Relaxed surfaces of AgTeCs (P4/nmm)

Miller indices refer to the conventional cell with roughly a = 4.8 Å, c = 8.7 Å. A slab's termination, or an adsorbate's site, needn't be the most stable one. Unless it was free, the lattice is the bulk crystal's, which may come from another functional.

A (001) slab (4 Ag, 4 Cs and 4 Te atoms), relaxed in r2SCAN+rVV10:
12
Lattice="4.8457 0 0 0 4.8457 0 0 0 30.5032" pbc="T T F"
Cs 3.634 3.634 7.971
Te 1.211 1.211 9.314
Ag 3.634 1.211 10.935
Ag 1.211 3.634 10.935
Te 3.634 3.634 12.555
Cs 1.211 1.211 13.917
Cs 3.634 3.634 16.587
Te 1.211 1.211 17.948
Ag 3.634 1.211 19.568
Ag 1.211 3.634 19.568
Te 3.634 3.634 21.19
Cs 1.211 1.211 22.533

A (111) slab (10 Ag, 10 Cs and 10 Te atoms), relaxed in r2SCAN+rVV10 with the first 10 atoms held:
30
Lattice="6.8529 0 0 3.4265 9.0156 0 0 0 31.0196" pbc="T T F"
Cs 3.426 3.085 12.826
Te 6.853 4.291 13.322
Te 3.426 7.229 14.529
Cs 6.853 8.435 15.024
Ag 5.14 5.109 15.51
Ag 8.566 5.109 15.51
Cs 6.853 1.783 15.995
Te 3.426 2.989 16.491
Te 6.853 5.927 17.698
Cs 3.426 7.133 18.194
Cs 3.426 1.715 7.957
Te 6.853 0.546 8.057
Cs 6.853 4.403 9.208
Ag 4.843 7.7 9.559
Ag 8.863 7.7 9.559
Te 3.426 5.26 9.962
Te 6.853 8.449 11.285
Cs 6.853 0.878 11.877
Ag 5 6.343 12.228
Ag 8.706 6.343 12.228
Ag 1.853 3.874 18.791
Ag 5 3.874 18.791
Cs 3.426 0.324 19.142
Te 6.853 1.768 19.735
Te 3.426 4.958 21.058
Ag 2.01 2.518 21.461
Ag 4.843 2.518 21.461
Cs 6.853 5.814 21.811
Te 3.426 0.656 22.963
Cs 3.426 8.503 23.063

A (112) slab (10 Ag, 10 Cs and 10 Te atoms), relaxed in r2SCAN+rVV10:
30
Lattice="6.8529 0 0 0 10.7936 0 0 0 27.9941" pbc="T T F"
Cs 0 3.414 7.758
Te 3.426 8.532 8.186
Cs 0 9.643 8.638
Te 3.426 3.874 8.698
Ag 2.017 6.312 9.098
Ag 4.836 6.312 9.098
Cs 3.426 0.778 10.723
Te 0 6.539 10.959
Ag 1.891 4.193 11.158
Ag 4.962 4.193 11.158
Te 0 1.989 11.483
Cs 3.426 7.688 11.989
Cs 0 9.611 13.517
Te 3.426 4.297 13.612
Ag 1.517 2.092 13.997
Ag 5.336 2.092 13.997
Te 3.426 10.68 14.382
Cs 0 5.366 14.477
Cs 3.426 7.289 16.005
Te 0 2.194 16.511
Ag 1.891 10.784 16.836
Ag 4.962 10.784 16.836
Te 0 8.438 17.035
Cs 3.426 3.405 17.271
Ag 2.017 8.665 18.897
Ag 4.836 8.665 18.897
Te 3.426 0.31 19.296
Cs 0 5.334 19.356
Te 3.426 6.446 19.809
Cs 0 0.769 20.236

A (001) slab (6 Ag, 6 Cs and 6 Te atoms), relaxed in r2SCAN+rVV10 with the first 6 atoms held:
18
Lattice="4.8457 0 0 0 4.8457 0 0 0 38.8423" pbc="T T F"
Cs 3.634 3.634 16.529
Te 1.211 1.211 17.833
Ag 3.634 1.211 19.421
Ag 1.211 3.634 19.421
Te 3.634 3.634 21.009
Cs 1.211 1.211 22.313
Cs 3.634 3.634 7.886
Te 1.211 1.211 9.233
Ag 3.634 1.211 10.851
Ag 1.211 3.634 10.851
Te 3.634 3.634 12.47
Cs 1.211 1.211 13.826
Cs 3.634 3.634 25.016
Te 1.211 1.211 26.372
Ag 3.634 1.211 27.992
Ag 1.211 3.634 27.992
Te 3.634 3.634 29.61
Cs 1.211 1.211 30.956
